Relaxed structures: Al0.8125Ga0.1875As0.8125Sb0.1875/In0.3125Al0.1875Ga0.5As on GaP0.5Sb0.5(001)

Each layer is strained to the substrate's lattice, and an alloy is one quasirandom cell.

Bulk Al0.8125Ga0.1875As0.8125Sb0.1875, strained in its (001) plane (13 Al, 13 As, 3 Ga and 3 Sb atoms), relaxed in r2SCAN+rVV10:
32
Lattice="8.1628 0 0 0 8.1628 0 0 0 11.4759" pbc="T T T"
Al 4.183 4.084 0.634
Al 8.069 4.07 0.613
Al 4.104 0 0.735
Al 8.142 0.014 0.715
As 2.025 0.026 2.115
As 6.138 0.017 2.12
Sb 2.03 4.069 2.124
As 6.141 4.063 2.126
Ga 6.195 6.142 3.486
Al 6.131 2.016 3.561
Al 1.929 6.229 3.578
Al 2.037 1.947 3.664
As 4.119 1.993 5.015
As 8.13 2.007 5.022
Sb 4.103 6.147 5.024
As 8.117 6.159 5.023
Al 8.066 4.083 6.373
Al 8.139 0.005 6.48
Al 4.192 3.972 6.459
Al 4.098 0.089 6.568
As 2.019 0.021 7.919
As 6.141 0.021 7.915
Sb 2.026 4.069 7.912
As 6.151 4.064 7.923
Al 6.14 2.02 9.33
Ga 6.124 6.149 9.304
Al 2.028 1.947 9.436
Ga 2.043 6.207 9.396
As 4.12 2.007 10.762
As 8.128 2.006 10.763
As 4.116 6.156 10.761
As 8.133 6.156 10.76

Bulk In0.3125Al0.1875Ga0.5As, strained in its (001) plane (3 Al, 16 As, 8 Ga and 5 In atoms), relaxed in r2SCAN+rVV10:
32
Lattice="8.1628 0 0 0 8.1628 0 0 0 11.6048" pbc="T T T"
In 8.148 0.022 0.747
Ga 8.151 4.061 0.742
Ga 4.093 0.021 0.76
Ga 4.095 4.065 0.751
As 2.043 4.081 2.128
As 6.123 4.07 2.15
As 2.142 0 2.232
As 6.016 0.009 2.257
Ga 2.077 2.073 3.57
Ga 6.091 2.074 3.569
Ga 2.077 6.089 3.577
Al 6.092 6.089 3.578
As 8.154 2.041 4.879
As 0 6.123 4.901
As 4.096 2.14 4.993
As 4.087 6.015 5.017
In 4.103 0.011 6.507
In 8.14 0.016 6.504
Ga 4.094 4.061 6.5
In 8.138 4.067 6.5
As 2.14 3.989 7.952
As 6.009 4.081 8.041
As 2.039 0.099 8.07
As 6.122 8.157 8.163
Ga 2.079 2.081 9.479
Al 6.093 2.073 9.476
In 2.075 6.089 9.484
Al 6.084 6.086 9.485
As 0.004 2.149 10.818
As 4.086 2.044 10.929
As 8.065 6.016 10.904
As 4.175 6.125 11.015

A superlattice of the two layers (24 Al, 43 As, 18 Ga, 6 In and 5 Sb atoms), relaxed in r2SCAN:
96
Lattice="8.1628 0 0 0 8.1628 0 0 0 34.6205" pbc="T T T"
Al 8.072 4.065 0.582
Al 0.009 0.022 0.65
Al 4.18 4.09 0.66
Al 4.075 8.161 0.697
As 2.018 0.029 2.1
As 6.145 0.024 2.051
Sb 2.015 4.063 2.121
As 6.156 4.062 2.114
Al 6.136 2.007 3.532
Ga 6.201 6.157 3.453
Al 1.92 6.231 3.561
Al 2.033 1.943 3.655
As 4.124 1.987 4.994
As 8.126 2.001 5.008
Sb 4.105 6.148 4.995
As 8.112 6.162 5.008
Al 4.196 3.97 6.437
Al 8.064 4.081 6.356
Al 8.138 0.003 6.467
Al 4.099 0.084 6.55
As 2.019 0.019 7.902
As 6.141 0.018 7.899
Sb 2.027 4.066 7.898
As 6.15 4.062 7.909
Al 6.141 2.015 9.315
Ga 6.126 6.149 9.293
Al 2.024 1.941 9.424
Ga 2.041 6.209 9.386
As 4.121 1.992 10.745
As 4.119 6.164 10.748
As 8.123 1.998 10.759
As 8.129 6.156 10.761
Al 4.183 4.079 12.069
Al 8.069 4.064 12.085
Al 8.129 0.012 12.205
Al 4.113 8.16 12.217
As 2.026 0.029 13.589
As 6.133 0.013 13.645
Sb 2.052 4.064 13.571
As 6.12 4.054 13.573
Ga 6.178 6.095 14.978
Al 1.941 6.218 15.03
Al 2.055 1.957 15.131
Al 6.109 2.052 15.06
As 8.147 2.102 16.45
As 4.098 2.014 16.535
Sb 4.082 6.14 16.528
As 8.137 6.054 16.452
Ga 0.003 4.072 17.918
In 8.134 0 18.005
Ga 4.077 3.992 17.998
Ga 4.108 0.082 18.055
As 2.027 4.064 19.374
As 6.138 4.076 19.36
As 2.132 0.015 19.496
As 6.027 0.011 19.54
Ga 2.054 2.075 20.845
Ga 6.115 2.093 20.823
Ga 2.08 6.086 20.825
Al 6.094 6.077 20.83
As 8.149 2.049 22.171
As 4.102 2.148 22.241
As 0.002 6.119 22.16
As 4.089 6.012 22.272
In 4.107 0.016 23.765
In 8.137 0.009 23.779
Ga 4.096 4.061 23.764
In 8.137 4.078 23.785
As 2.147 3.994 25.223
As 2.045 0.102 25.342
As 6.003 4.086 25.318
As 6.117 8.156 25.442
Ga 2.085 2.089 26.758
Al 6.091 2.077 26.756
In 2.082 6.089 26.763
Al 6.08 6.085 26.773
As 0.006 2.166 28.093
As 4.087 2.051 28.22
As 8.068 6.002 28.184
As 4.174 6.121 28.31
In 8.16 0.026 29.599
Ga 4.087 0.023 29.656
Ga 4.099 4.067 29.667
Ga 8.147 4.06 29.657
As 2.123 0.003 31.118
As 6.04 0.015 31.11
As 2.044 4.082 31.051
As 6.121 4.065 31.088
Ga 6.098 2.031 32.483
Ga 2.068 2.06 32.482
Ga 2.059 6.106 32.487
Al 6.109 6.133 32.465
As 8.155 2.026 33.837
As 4.092 2.044 33.917
As 4.101 6.127 33.901
As 8.149 6.142 33.861
